Relaxed point defects in Bi2CaSnO6 (R3)

Each is one defect in a periodic cell, named by the atoms that it adds and removes. Nearby atoms may have rearranged, and its site needn't be the most stable one. Unless it was free, the lattice is the bulk crystal's, which may come from another functional.

One O vacancy (Bi12Ca6O35Sn6, charge +2), loosely relaxed in r2SCAN:
59
Lattice="5.8901 -6.8013 -4.9359 -2.9451 8.5016 -4.9359 5.8901 6.8013 4.9359" pbc="T T T"
O 3.502 0.052 -8.292
O 4.103 3.02 -8.24
Ca 3.002 1.626 -6.689
O 4.384 5.161 -5.798
O 1.812 5.543 -5.827
O 5.264 -1.437 -5.698
O 4.996 1.257 -5.721
Bi 2.943 -1.705 -4.926
Bi 5.926 3.365 -4.945
Bi -0.042 3.457 -4.896
Sn 5.871 0.008 -4.247
Sn 2.988 5.174 -4.191
O 4.049 9.794 -3.454
O 3.498 -3.315 -3.443
O 4.117 3.684 -3.436
O 7.03 4.756 -3.38
O 3.485 6.913 -3.36
O 4.125 -0.455 -3.286
O 0.601 1.732 -3.284
O 6.432 1.772 -3.347
O 1.234 4.674 -3.269
O 1.264 8.873 -3.312
O 7.13 8.948 -3.275
O 7.065 -1.355 -3.24
Bi 6.005 -3.279 -2.678
Bi 8.823 1.685 -2.482
Bi 2.915 1.653 -2.416
Bi 0.065 6.75 -2.416
Bi 5.911 6.923 -2.425
Ca 2.951 -1.774 -1.692
Ca 0.027 3.375 -1.668
Ca 5.893 3.465 -1.721
Ca 2.933 8.527 -1.668
Ca 8.828 -1.704 -1.622
O 8.128 0.32 -0.822
O 10.386 1.801 -0.829
O 2.06 2.922 -0.754
O 7.957 3.009 -0.849
O 5.18 5.458 -0.804
O 7.411 7.03 -0.787
O 2.253 10.515 -0.806
O 4.509 11.939 -0.824
O 2.107 13.225 -0.833
O 2.344 0.234 -0.733
O 4.566 1.899 -0.705
O 1.573 6.938 -0.737
O 4.975 8.181 -0.734
Bi 0.058 0.032 -0.012
Bi 5.875 0.145 0.012
Bi 3.001 5.113 0.029
Sn 8.844 1.724 0.615
Sn 2.938 11.92 0.628
Sn 2.965 1.707 0.708
Sn 5.883 6.838 0.687
O 4.265 10.559 1.51
O 7.112 5.448 1.59
O 4.076 6.389 1.601
O 3.474 3.471 1.652
Bi 5.833 3.439 2.44

One O vacancy (Bi12Ca6O35Sn6, charge +1, atomic moments summing to 0.6 μB), loosely relaxed in r2SCAN:
59
Lattice="5.8901 -6.8013 -4.9359 -2.9451 8.5016 -4.9359 5.8901 6.8013 4.9359" pbc="T T T"
O 3.493 0.054 -8.283
O 4.108 2.981 -8.295
Ca 2.972 1.689 -6.674
O 5.228 -1.424 -5.734
O 4.986 1.264 -5.733
O 4.447 5.152 -5.738
O 1.995 6.226 -5.706
Bi 5.924 3.369 -4.921
Sn 5.879 -0.021 -4.267
Sn 2.997 5.181 -4.212
O 3.467 -3.33 -3.378
O 4.159 3.728 -3.375
O 7.061 4.712 -3.353
O 4.076 9.793 -3.398
O 7.088 -1.392 -3.296
O 4.101 -0.425 -3.33
O 6.427 1.733 -3.337
O 0.552 1.752 -3.326
O 1.229 4.669 -3.348
O 3.535 6.9 -3.325
O 1.249 8.854 -3.344
O 7.129 8.894 -3.315
Bi 5.85 -3.419 -2.511
Bi 8.829 1.666 -2.456
Bi 2.932 1.689 -2.449
Bi 0.017 6.79 -2.439
Bi 5.921 6.851 -2.432
Ca 2.932 -1.719 -1.69
Ca 8.82 -1.737 -1.66
Ca 0.019 3.395 -1.681
Ca 5.892 3.43 -1.697
Ca 2.939 8.509 -1.683
O 2.292 0.273 -0.791
O 8.18 0.282 -0.808
O 10.39 1.837 -0.805
O 4.519 1.852 -0.774
O 2.064 2.962 -0.792
O 7.938 2.974 -0.813
O 5.218 5.424 -0.795
O 1.553 6.935 -0.772
O 7.438 7.009 -0.774
O 4.984 8.134 -0.761
O 2.275 10.495 -0.805
O 4.514 11.976 -0.817
O 2.075 13.185 -0.818
Bi 0.018 0.022 -0.014
Bi 5.881 0.065 0.012
Bi 2.952 5.093 0.041
Bi 8.823 5.1 0.023
Bi 5.873 10.195 0.014
Sn 8.836 1.71 0.642
Sn 2.953 11.91 0.635
Sn 2.947 1.697 0.664
Sn 5.878 6.814 0.678
O 4.261 10.555 1.519
O 3.494 3.443 1.611
O 7.113 5.458 1.595
O 4.083 6.393 1.607
Bi 5.872 3.412 2.457

One Ca vacancy (Bi12Ca5O36Sn6, charge -2), loosely relaxed in r2SCAN:
59
Lattice="5.8901 -6.8013 -4.9359 -2.9451 8.5016 -4.9359 5.8901 6.8013 4.9359" pbc="T T T"
Bi 2.943 1.69 -9.555
O 3.49 -0.064 -8.251
O 4.189 3.038 -8.253
Bi 2.933 4.891 -7.351
O 4.485 5.224 -5.752
O 5.23 -1.403 -5.745
O 5.007 1.283 -5.663
O 2.27 3.693 -5.672
O 2.037 6.386 -5.726
Bi 5.806 3.343 -4.951
Bi 0.093 3.362 -4.958
Bi 2.935 8.469 -4.958
Bi 2.943 -1.615 -4.941
Sn 5.912 -0.003 -4.267
Sn 2.925 5.125 -4.267
O 7.145 -1.352 -3.357
O 7.049 4.667 -3.359
O 3.518 6.873 -3.39
O 1.262 8.879 -3.386
O 4.075 9.818 -3.375
O 3.457 -3.345 -3.342
O 4.105 -0.408 -3.342
O 0.542 1.743 -3.339
O 6.426 1.751 -3.322
O 4.162 3.756 -3.343
O 1.131 4.694 -3.35
O 7.056 8.918 -3.296
Bi 2.93 1.686 -2.499
Bi 8.846 1.718 -2.46
Bi 2.949 11.898 -2.466
Bi -0.186 6.906 -2.408
Bi 6.102 6.903 -2.407
Ca 2.941 -1.713 -1.685
Ca 8.834 -1.712 -1.705
Ca -0.01 3.405 -1.706
Ca 5.885 3.436 -1.717
Ca 2.96 8.472 -1.734
O 2.292 0.289 -0.815
O 8.182 0.279 -0.808
O 4.499 1.856 -0.849
O 10.379 1.853 -0.792
O 2.053 2.989 -0.845
O 7.921 2.988 -0.82
O 5.23 5.384 -0.778
O 1.575 6.949 -0.786
O 5.014 8.068 -0.816
O 2.274 10.449 -0.835
O 4.501 11.998 -0.814
O 2.045 13.149 -0.796
O 7.464 6.926 -0.722
Bi 2.948 5.132 -0.024
Sn 2.971 1.719 0.603
Sn 8.804 1.733 0.635
Sn 2.933 11.834 0.63
Sn 5.889 6.788 0.664
O 3.512 3.462 1.555
O 7.136 5.455 1.615
O 4.096 6.404 1.583
O 4.169 10.507 1.589

One Bi vacancy (Bi11Ca6O36Sn6, charge -3), loosely relaxed in r2SCAN:
59
Lattice="5.8901 -6.8013 -4.9359 -2.9451 8.5016 -4.9359 5.8901 6.8013 4.9359" pbc="T T T"
O 3.426 0.06 -8.261
O 4.08 3.018 -8.151
Ca 2.913 1.71 -6.579
O 5.24 -1.461 -5.829
O 4.976 1.239 -5.784
O 2.295 3.707 -5.76
O 4.479 5.297 -5.816
O 2.009 6.375 -5.752
Bi 5.878 3.414 -4.957
Bi 2.968 -1.726 -4.945
Bi 0.007 3.402 -4.949
Bi -2.83 8.516 -4.852
Sn 5.878 -0.024 -4.348
Sn 2.945 5.126 -4.324
O 4.305 3.894 -3.463
O 3.411 -3.36 -3.365
O 7.168 -1.304 -3.358
O 4.174 -0.59 -3.441
O 6.432 1.738 -3.444
O 0.387 1.791 -3.45
O 7.086 4.634 -3.407
O 1.159 4.703 -3.4
O 3.487 6.832 -3.324
O 7.084 8.889 -3.287
O 4.098 9.769 -3.339
O 1.239 8.839 -3.235
Bi 5.882 -3.377 -2.496
Bi 8.883 1.74 -2.456
Bi 5.867 6.743 -2.469
Bi -0.011 6.799 -2.517
Ca 0.147 3.333 -1.753
Ca 5.764 3.3 -1.76
Ca 8.866 -1.658 -1.69
Ca 2.94 -1.543 -1.736
Ca 2.937 8.461 -1.682
O 1.534 6.881 -0.857
O 4.982 8.024 -0.872
O 8.195 0.304 -0.816
O 10.367 1.937 -0.812
O 7.866 2.936 -0.835
O 5.298 5.339 -0.822
O 7.44 6.938 -0.816
O 2.376 10.483 -0.835
O 4.523 12.126 -0.81
O 2.066 13.183 -0.815
O 2.269 0.075 -0.398
O 4.653 1.933 -0.447
O 1.85 3.088 -0.39
Bi 5.814 0.112 0.052
Bi 2.905 4.99 0.056
Sn 2.942 1.704 0.646
Sn 8.823 1.692 0.642
Sn 5.892 6.799 0.632
Sn 2.964 11.912 0.611
O 7.126 5.465 1.571
O 4.131 6.41 1.611
O 4.209 10.601 1.562
O 3.531 3.456 1.704
Bi 5.901 3.409 2.443

One Sn vacancy (Bi12Ca6O36Sn5, charge -4), loosely relaxed in r2SCAN:
59
Lattice="5.8901 -6.8013 -4.9359 -2.9451 8.5016 -4.9359 5.8901 6.8013 4.9359" pbc="T T T"
O 3.387 0.096 -8.303
O 3.713 3.074 -8.207
Ca 2.884 1.688 -6.614
O 4.961 1.278 -5.774
O 4.5 5.251 -5.808
O 5.169 -1.452 -5.69
O 2.295 3.695 -5.728
O 1.988 6.361 -5.641
Bi 5.916 3.36 -4.998
Bi 2.953 -1.703 -4.897
Bi 0.022 3.461 -4.922
Sn 5.89 -0.037 -4.333
Sn 2.994 5.109 -4.303
O 6.48 1.739 -3.47
O 7.178 -1.339 -3.387
O 4.274 3.77 -3.425
O 7.097 4.626 -3.41
O 1.171 4.735 -3.385
O 4.01 9.765 -3.391
O 3.447 -3.403 -3.311
O 4.151 -0.471 -3.322
O 0.48 1.808 -3.35
O 3.666 6.734 -3.267
O 1.349 8.53 -3.273
O 6.891 8.813 -3.243
Bi 0.058 6.911 -2.563
Bi 5.916 -3.481 -2.527
Bi 8.925 1.703 -2.465
Bi 5.875 6.792 -2.469
Bi 2.927 1.688 -2.073
Ca 5.94 3.398 -1.769
Ca 2.944 -1.744 -1.702
Ca 8.841 -1.635 -1.683
Ca -0.007 3.471 -1.72
Ca 2.977 8.435 -1.695
O 8.202 0.35 -0.866
O 4.682 1.825 -0.855
O 1.492 6.907 -0.881
O 2.163 0.136 -0.799
O 10.374 1.952 -0.757
O 7.909 3.01 -0.763
O 1.993 3.162 -0.832
O 5.013 8.027 -0.822
O 2.348 10.44 -0.826
O 2.042 13.124 -0.833
O 5.315 5.327 -0.727
O 7.476 6.944 -0.711
O 4.561 12.073 -0.713
Bi 5.678 0.064 0.027
Bi 2.997 4.909 0.044
Bi 0.122 0.125 0.057
Sn 2.964 11.925 0.606
Sn 8.755 1.681 0.656
Sn 5.902 6.825 0.686
O 7.091 5.438 1.627
O 4.215 10.617 1.588
O 3.707 3.719 1.668
O 4.151 6.591 1.699
Bi 5.756 3.417 2.387

One interstitial O atom (Bi12Ca6O37Sn6, charge -2), loosely relaxed in r2SCAN:
61
Lattice="5.8901 -6.8013 -4.9359 -2.9451 8.5016 -4.9359 5.8901 6.8013 4.9359" pbc="T T T"
Bi 2.991 1.68 -9.76
O 3.401 0.036 -8.218
O 4.113 2.986 -8.198
Ca 3.016 1.891 -6.435
O 5.195 1.222 -5.949
O 1.988 3.904 -5.933
O 5.196 -1.427 -5.813
O 4.458 5.231 -5.783
O 2.078 6.493 -5.781
Bi 5.918 3.29 -5.168
Sn 5.926 -0.037 -4.394
O 3.878 2.973 -4.426
Sn 2.968 4.969 -4.29
O 4.076 -0.325 -3.503
O 6.451 1.771 -3.543
O 1.066 4.656 -3.491
O 3.531 6.846 -3.495
O 3.456 -3.278 -3.391
O 0.571 1.845 -3.394
O 6.962 4.661 -3.446
O 1.26 8.771 -3.378
O 7.049 -1.26 -3.256
O 4.141 9.786 -3.294
O 7.097 8.892 -3.247
Bi -0.006 6.735 -2.625
Bi 5.852 -3.254 -2.522
Bi 2.978 1.977 -2.523
Bi 2.991 11.879 -2.471
Bi 8.909 1.617 -2.441
O 3.601 4.267 -2.358
Bi 5.989 6.864 -2.414
Ca 8.865 -1.736 -1.82
Ca 5.916 3.397 -1.79
Ca 2.948 8.417 -1.77
Ca 2.96 -1.581 -1.72
Ca -0.023 3.398 -1.729
O 1.626 6.703 -0.972
O 8.266 0.207 -0.751
O 4.47 1.895 -0.823
O 10.383 1.889 -0.774
O 7.864 2.894 -0.783
O 7.479 7.077 -0.764
O 4.922 7.956 -0.803
O 2.489 10.434 -0.842
O 2.043 13.119 -0.811
O 5.43 5.337 -0.672
O 4.557 12.17 -0.709
O 2.216 0.237 -0.649
O 1.929 3.017 -0.614
Bi 3.099 4.972 -0.317
Bi 5.809 10.274 -0.078
Bi 5.957 -0.068 -0.05
Bi 8.802 5.14 -0.012
Sn 2.952 1.656 0.67
Sn 8.834 1.713 0.671
Sn 5.925 6.852 0.715
Sn 2.907 11.89 0.654
O 7.205 5.537 1.61
O 4.12 10.564 1.627
O 3.64 3.307 1.663
O 4.233 6.522 1.77

One interstitial O atom (Bi12Ca6O37Sn6, charge -1, atomic moments summing to 0.9 μB), loosely relaxed in r2SCAN:
61
Lattice="5.8901 -6.8013 -4.9359 -2.9451 8.5016 -4.9359 5.8901 6.8013 4.9359" pbc="T T T"
Bi 3.008 1.7 -9.775
O 3.449 0.022 -8.256
O 4.129 2.961 -8.2
Ca 3.009 1.873 -6.447
O 5.206 1.234 -5.937
O 1.883 3.833 -5.909
O 5.198 -1.411 -5.815
O 4.424 5.222 -5.778
O 2.042 6.446 -5.761
Bi 5.889 3.28 -5.173
Bi 3.008 8.432 -4.979
Sn 5.915 -0.042 -4.373
O 3.838 2.979 -4.437
Sn 2.961 4.974 -4.268
O 4.065 -0.329 -3.493
O 6.398 1.783 -3.522
O 1.061 4.658 -3.462
O 3.519 6.843 -3.479
O 3.471 -3.276 -3.402
O 0.611 1.886 -3.422
O 6.978 4.744 -3.408
O 1.279 8.765 -3.367
O 7.124 8.89 -3.279
O 4.136 9.752 -3.321
O 6.998 -1.302 -3.22
Bi -0.01 6.742 -2.633
Bi 5.837 -3.229 -2.519
Bi 3.007 1.946 -2.498
Bi 6.031 6.895 -2.477
Bi 2.931 11.813 -2.524
Bi 8.889 1.599 -2.441
O 3.581 4.248 -2.347
Ca 8.885 -1.748 -1.808
Ca 5.923 3.444 -1.768
Ca 2.962 8.413 -1.751
Ca 2.936 -1.602 -1.736
Ca -0.019 3.402 -1.688
O 1.64 6.699 -0.937
O 2.124 13.116 -0.851
O 8.269 0.203 -0.762
O 4.489 1.933 -0.793
O 10.372 1.887 -0.792
O 7.86 2.91 -0.766
O 7.479 7.057 -0.797
O 5.016 8.156 -0.791
O 2.466 10.429 -0.847
O 2.246 0.232 -0.653
O 5.339 5.467 -0.734
O 4.629 12.05 -0.709
O 1.929 2.999 -0.591
Bi 3.064 4.97 -0.328
Bi 8.795 5.125 -0.029
Bi 5.814 10.262 -0.023
Sn 2.913 11.874 0.635
Sn 2.967 1.647 0.684
Sn 8.835 1.713 0.667
Sn 5.936 6.878 0.698
O 7.183 5.529 1.576
O 4.157 10.539 1.592
O 3.665 3.271 1.722
O 4.234 6.569 1.752

One interstitial Ca atom (Bi12Ca7O36Sn6, charge +2), loosely relaxed in r2SCAN:
61
Lattice="5.8901 -6.8013 -4.9359 -2.9451 8.5016 -4.9359 5.8901 6.8013 4.9359" pbc="T T T"
O 3.489 0.087 -8.344
O 4.099 3.06 -8.251
Ca 2.968 1.705 -6.643
O 2.165 3.692 -5.761
O 4.474 5.265 -5.766
O 5.189 -1.361 -5.678
O 4.996 1.284 -5.744
O 1.986 6.336 -5.653
Bi 5.916 3.398 -4.975
Bi 2.879 8.438 -4.933
Sn 2.961 5.074 -4.261
Sn 5.868 0.003 -4.246
Bi 0.045 3.423 -4.205
O 3.417 -3.462 -3.482
O 7.063 8.93 -3.476
O 4.199 9.753 -3.455
O 7.12 -1.41 -3.401
O 6.433 1.776 -3.391
O 4.212 3.711 -3.413
O 7.03 4.75 -3.413
O 4.09 -0.403 -3.299
O 3.549 6.808 -3.327
O 1.266 8.849 -3.286
O 0.501 1.635 -3.082
O 1.339 4.649 -2.991
Bi 8.782 1.721 -2.742
Bi 5.951 -3.37 -2.451
Bi 5.905 6.728 -2.526
Bi 2.964 1.655 -2.387
Bi 0.017 6.822 -2.4
Ca 5.899 10.189 -1.955
Ca 2.924 -1.715 -1.71
Ca 8.86 -1.667 -1.742
Ca 5.864 3.397 -1.733
Ca 2.974 8.471 -1.686
Ca -0.027 3.387 -1.215
O 8.01 0.34 -1.117
O 10.338 1.693 -1.04
O 7.974 3.05 -1.036
O 5.233 5.429 -0.863
O 2.124 13.201 -0.87
O 4.53 1.811 -0.765
O 1.556 6.96 -0.76
O 7.463 6.958 -0.783
O 5.11 8.216 -0.833
O 2.335 10.467 -0.763
O 4.568 11.902 -0.846
O 2.346 0.233 -0.724
O 2.078 2.914 -0.709
Bi 0.064 -0.008 -0.024
Bi 2.932 5.104 -0.05
Bi 8.788 5.143 -0.017
Sn 8.779 1.674 0.252
Sn 5.879 6.823 0.618
Sn 2.968 11.92 0.622
Sn 2.978 1.697 0.723
O 4.049 6.427 1.468
O 3.547 3.47 1.608
O 7.064 5.433 1.582
O 4.164 10.739 1.872
Bi 5.847 3.424 2.421

One interstitial Bi atom (Bi13Ca6O36Sn6, charge +5), loosely relaxed in r2SCAN:
61
Lattice="5.8901 -6.8013 -4.9359 -2.9451 8.5016 -4.9359 5.8901 6.8013 4.9359" pbc="T T T"
O 3.514 -0.021 -8.445
O 4.042 3.038 -8.313
Ca 2.95 1.647 -6.648
Bi 3.226 5.174 -6.621
O 4.962 1.14 -5.751
O 4.909 -1.716 -5.68
O 2.653 3.611 -5.32
O 1.978 6.308 -5.336
O 4.712 5.552 -5.172
Bi 5.899 3.431 -4.86
Bi 2.909 -1.703 -4.805
Bi 2.902 8.557 -4.834
Bi 5.876 -3.532 -4.472
Sn 5.858 0.004 -4.319
Sn 2.936 5.108 -3.75
O 0.737 1.734 -3.595
O 3.637 -3.327 -3.388
O 7.087 -1.361 -3.439
O 4.052 -0.464 -3.381
O 7.116 4.559 -3.393
O 4.081 9.848 -3.37
O 6.495 1.707 -3.339
O 1.249 8.823 -3.277
O 7.064 8.858 -3.344
O 1.078 4.87 -3.149
O 3.583 6.904 -3.058
O 4.132 3.731 -2.948
Bi 8.707 1.667 -2.637
Bi 5.83 6.76 -2.637
Bi 0.071 6.935 -2.584
Bi 2.939 1.692 -2.464
Ca -0.173 3.322 -2.311
Ca 8.893 -1.588 -1.734
Ca 2.967 -1.749 -1.605
Ca 5.922 3.423 -1.581
Ca 2.977 8.528 -1.535
O 4.436 11.894 -1.054
O 5.227 8.134 -0.961
O 8.147 0.463 -0.895
O 1.829 2.91 -0.851
O 2.05 10.53 -0.946
O 2.093 13.196 -0.934
O 10.468 1.973 -0.77
O 5.242 5.471 -0.82
O 7.705 6.651 -0.796
O 1.495 6.853 -0.839
O 2.299 0.218 -0.72
O 4.506 1.827 -0.682
O 8.033 3.269 -0.68
Bi 5.912 10.177 -0.408
Bi 2.973 5.129 -0.066
Bi 2.999 15.14 -0.064
Sn 2.931 11.843 0.481
Sn 8.825 1.708 0.629
Sn 5.949 6.803 0.562
Sn 2.939 1.663 0.682
O 4.181 10.295 1.047
O 4.024 6.583 1.443
O 3.315 3.467 1.581
O 7.164 5.413 1.567
Bi 5.79 3.35 2.316

One interstitial Bi atom (Bi13Ca6O36Sn6, charge +3), loosely relaxed in r2SCAN:
61
Lattice="5.8901 -6.8013 -4.9359 -2.9451 8.5016 -4.9359 5.8901 6.8013 4.9359" pbc="T T T"
O 3.478 0.1 -8.341
O 4.101 3.083 -8.256
Bi 3.09 5.139 -7.368
Ca 2.998 1.695 -6.648
O 5.019 1.29 -5.763
O 5.145 -1.347 -5.687
O 2.261 3.676 -5.717
O 4.499 5.316 -5.735
O 1.971 6.33 -5.624
Bi 5.928 3.397 -4.974
Bi 2.836 8.38 -4.945
Sn 5.86 0.002 -4.255
Sn 2.977 5.065 -4.236
Bi 0.061 3.424 -4.101
O 3.423 -3.506 -3.495
O 7.018 8.972 -3.465
O 7.105 -1.439 -3.429
O 6.449 1.775 -3.415
O 4.24 3.715 -3.392
O 7.03 4.744 -3.406
O 4.249 9.769 -3.442
O 4.076 -0.384 -3.312
O 3.555 6.796 -3.303
O 1.266 8.835 -3.3
O 0.51 1.606 -3.052
O 1.373 4.645 -2.932
Bi 8.782 1.73 -2.813
Bi 5.889 6.65 -2.533
Bi 2.963 1.674 -2.399
Bi 0.008 6.804 -2.418
Bi 5.892 10.195 -1.961
Ca 8.858 -1.625 -1.756
Ca 2.931 -1.682 -1.725
Ca 5.878 3.349 -1.723
Ca 2.935 8.457 -1.681
O 7.956 0.368 -1.184
O 10.344 1.648 -1.089
O 8.009 3.08 -1.082
Ca -0.05 3.382 -1.098
O 5.26 5.39 -0.858
O 2.095 13.22 -0.862
O 4.529 1.762 -0.773
O 1.544 6.931 -0.766
O 7.463 6.97 -0.78
O 5.053 8.158 -0.82
O 2.359 10.472 -0.751
O 4.541 11.999 -0.83
O 2.322 0.233 -0.721
O 2.086 2.915 -0.708
Bi 0.12 -0.019 -0.059
Bi 2.929 5.103 -0.077
Bi 8.76 5.192 -0.053
Sn 8.77 1.668 0.157
Sn 5.872 6.814 0.623
Sn 2.965 11.93 0.632
Sn 2.988 1.703 0.72
O 4.037 6.425 1.453
O 3.542 3.472 1.619
O 7.047 5.431 1.591
O 4.158 10.759 1.904
Bi 5.793 3.477 2.427

One interstitial Bi atom (Bi13Ca6O36Sn6, charge +6, atomic moments summing to 0.9 μB), relaxed in r2SCAN:
61
Lattice="5.8901 -6.8013 -4.9359 -2.9451 8.5016 -4.9359 5.8901 6.8013 4.9359" pbc="T T T"
O 3.515 -0.006 -8.399
O 4.014 3.016 -8.302
Ca 2.942 1.633 -6.582
Bi 3.22 5.14 -6.597
O 4.902 -1.756 -5.713
O 4.958 1.13 -5.733
O 2.641 3.598 -5.287
O 1.981 6.314 -5.337
O 4.723 5.535 -5.164
Bi 5.901 3.468 -4.861
Bi 2.923 -1.7 -4.823
Bi 2.908 8.521 -4.818
Bi 5.912 -3.442 -4.462
Sn 5.864 0.028 -4.295
Sn 2.91 5.108 -3.74
O 0.734 1.749 -3.647
O 3.665 -3.334 -3.415
O 7.073 -1.359 -3.434
O 4.051 -0.471 -3.398
O 7.114 4.572 -3.392
O 7.108 8.823 -3.375
O 4.095 9.901 -3.37
O 6.516 1.715 -3.306
O 1.233 8.822 -3.29
O 1.053 4.859 -3.134
O 3.559 6.904 -3.046
O 4.111 3.726 -2.92
Bi 8.684 1.652 -2.658
Bi 5.82 6.717 -2.648
Bi 0.075 6.929 -2.561
Bi 2.929 1.753 -2.502
Ca -0.2 3.282 -2.32
Ca 8.894 -1.594 -1.748
Ca 2.969 -1.734 -1.617
Ca 5.927 3.377 -1.559
Ca 2.97 8.57 -1.528
O 4.425 11.926 -1.052
O 5.233 8.13 -0.987
O 2.021 10.625 -0.966
O 8.168 0.463 -0.894
O 1.828 2.897 -0.862
O 2.121 13.326 -0.896
O 5.245 5.447 -0.831
O 7.695 6.618 -0.82
O 1.501 6.886 -0.817
O 2.159 0.194 -0.699
O 4.452 1.74 -0.729
O 10.596 1.86 -0.714
O 8.116 3.251 -0.738
Bi 5.909 10.166 -0.398
Bi 2.987 5.145 -0.079
Bi 2.981 15.187 0.04
Sn 5.953 6.798 0.549
Sn 2.939 11.873 0.489
Sn 8.854 1.706 0.618
Sn 2.915 1.664 0.677
O 4.159 10.289 1.018
O 4.028 6.563 1.418
O 7.175 5.389 1.536
O 3.307 3.468 1.554
Bi 5.844 3.373 2.289

One interstitial Bi atom (Bi13Ca6O36Sn6, charge +4, atomic moments summing to 0.9 μB), loosely relaxed in r2SCAN:
61
Lattice="5.8901 -6.8013 -4.9359 -2.9451 8.5016 -4.9359 5.8901 6.8013 4.9359" pbc="T T T"
O 3.477 0.103 -8.363
O 4.099 3.111 -8.255
Ca 2.988 1.702 -6.651
O 5.013 1.293 -5.762
O 4.486 5.302 -5.757
O 5.096 -1.342 -5.684
O 2.191 3.689 -5.745
O 1.978 6.362 -5.593
Bi 5.919 3.382 -4.995
Bi 2.842 8.382 -4.938
Sn 5.851 0.001 -4.253
Sn 2.98 5.067 -4.243
Bi 0.055 3.442 -4.062
O 7.099 -1.459 -3.443
O 6.46 1.77 -3.417
O 4.222 3.69 -3.415
O 7.019 4.742 -3.415
O 7.02 9.017 -3.422
O 4.274 9.758 -3.407
O 4.066 -0.396 -3.305
O 3.597 6.778 -3.292
O 1.267 8.82 -3.297
O 0.514 1.603 -3.065
O 1.38 4.655 -2.926
Bi 8.786 1.734 -2.79
Bi 5.888 6.634 -2.584
Bi 6.034 -3.369 -2.448
Bi 2.957 1.675 -2.412
Bi -0.008 6.817 -2.423
Bi 5.883 10.191 -1.929
Ca 8.865 -1.622 -1.76
Ca 2.929 -1.686 -1.7
Ca 5.861 3.349 -1.723
Ca 2.948 8.441 -1.67
O 7.967 0.375 -1.176
O 10.348 1.678 -1.072
Ca -0.038 3.396 -1.077
O 7.99 3.109 -1.047
O 5.253 5.423 -0.886
O 5.137 8.203 -0.876
O 2.127 13.216 -0.888
O 4.527 1.723 -0.781
O 1.529 6.91 -0.775
O 7.518 6.911 -0.761
O 2.361 10.464 -0.755
O 4.577 11.945 -0.844
O 2.28 0.234 -0.713
O 2.11 2.921 -0.714
Bi 0.114 -0.017 -0.063
Bi 2.928 5.111 -0.098
Bi 8.756 5.177 -0.01
Sn 8.77 1.679 0.169
Sn 5.885 6.81 0.611
Sn 2.959 11.925 0.621
Sn 2.993 1.701 0.722
O 4.031 6.469 1.423
O 9.271 3.3 1.493
O 3.571 3.472 1.616
O 7.04 5.419 1.593
O 4.147 10.77 1.907
Bi 5.793 3.449 2.403

One interstitial Bi atom (Bi13Ca6O36Sn6, charge +2, atomic moments summing to 0.8 μB), loosely relaxed in r2SCAN:
61
Lattice="5.8901 -6.8013 -4.9359 -2.9451 8.5016 -4.9359 5.8901 6.8013 4.9359" pbc="T T T"
O 3.458 0.119 -8.516
O 4.053 3.101 -8.454
Bi 3.061 5.15 -7.115
Ca 2.994 1.683 -6.78
O 5.259 -1.411 -5.851
O 4.97 1.264 -5.799
O 2.393 3.66 -5.614
O 4.564 5.425 -5.607
O 1.982 6.365 -5.614
Ca 5.866 -3.418 -5.068
Bi 5.844 3.401 -4.987
Bi 2.945 8.481 -4.922
Sn 5.837 0.012 -4.348
Sn 3.015 5.144 -4.14
O 3.694 -3.372 -3.585
O 7.039 -1.458 -3.521
O 4.048 -0.431 -3.454
O 6.917 4.812 -3.501
O 6.385 1.769 -3.399
O 4.214 3.73 -3.356
O 3.579 6.931 -3.311
O 1.295 8.901 -3.344
O 7.075 9.009 -3.283
O 4.27 9.831 -3.276
Bi -0.026 3.324 -3.16
O 0.711 1.208 -3.08
O 9.604 3.885 -3.132
O 1.449 4.975 -2.925
Bi 5.926 6.77 -2.674
Bi 8.697 1.745 -2.608
Bi 2.99 1.599 -2.527
Bi 0.08 6.848 -2.498
Ca 2.94 -1.767 -1.881
Ca 8.885 -1.637 -1.861
Ca 5.825 3.409 -1.737
Ca 2.957 8.528 -1.668
Bi 5.936 10.161 -1.322
O 10.36 1.869 -1.023
O 5.165 5.467 -1.018
O 4.488 11.923 -0.955
O 2.129 13.234 -1.035
O 8.151 0.276 -0.905
O 2.019 2.856 -0.9
O 7.855 2.946 -0.896
O 7.454 6.912 -0.93
O 2.198 10.512 -0.863
O 2.359 0.146 -0.809
O 4.524 1.78 -0.823
O 1.548 7.021 -0.798
O 5.074 8.197 -0.815
Bi 0.156 -0.024 -0.229
Bi 2.914 5.14 -0.192
Bi 8.796 5.087 -0.235
Sn 8.864 1.692 0.444
Sn 5.899 6.695 0.513
Sn 2.866 11.955 0.491
Sn 2.976 1.692 0.596
O 7.096 5.198 1.337
O 4.043 6.364 1.337
O 3.461 3.468 1.488
Bi 5.799 3.355 2.278
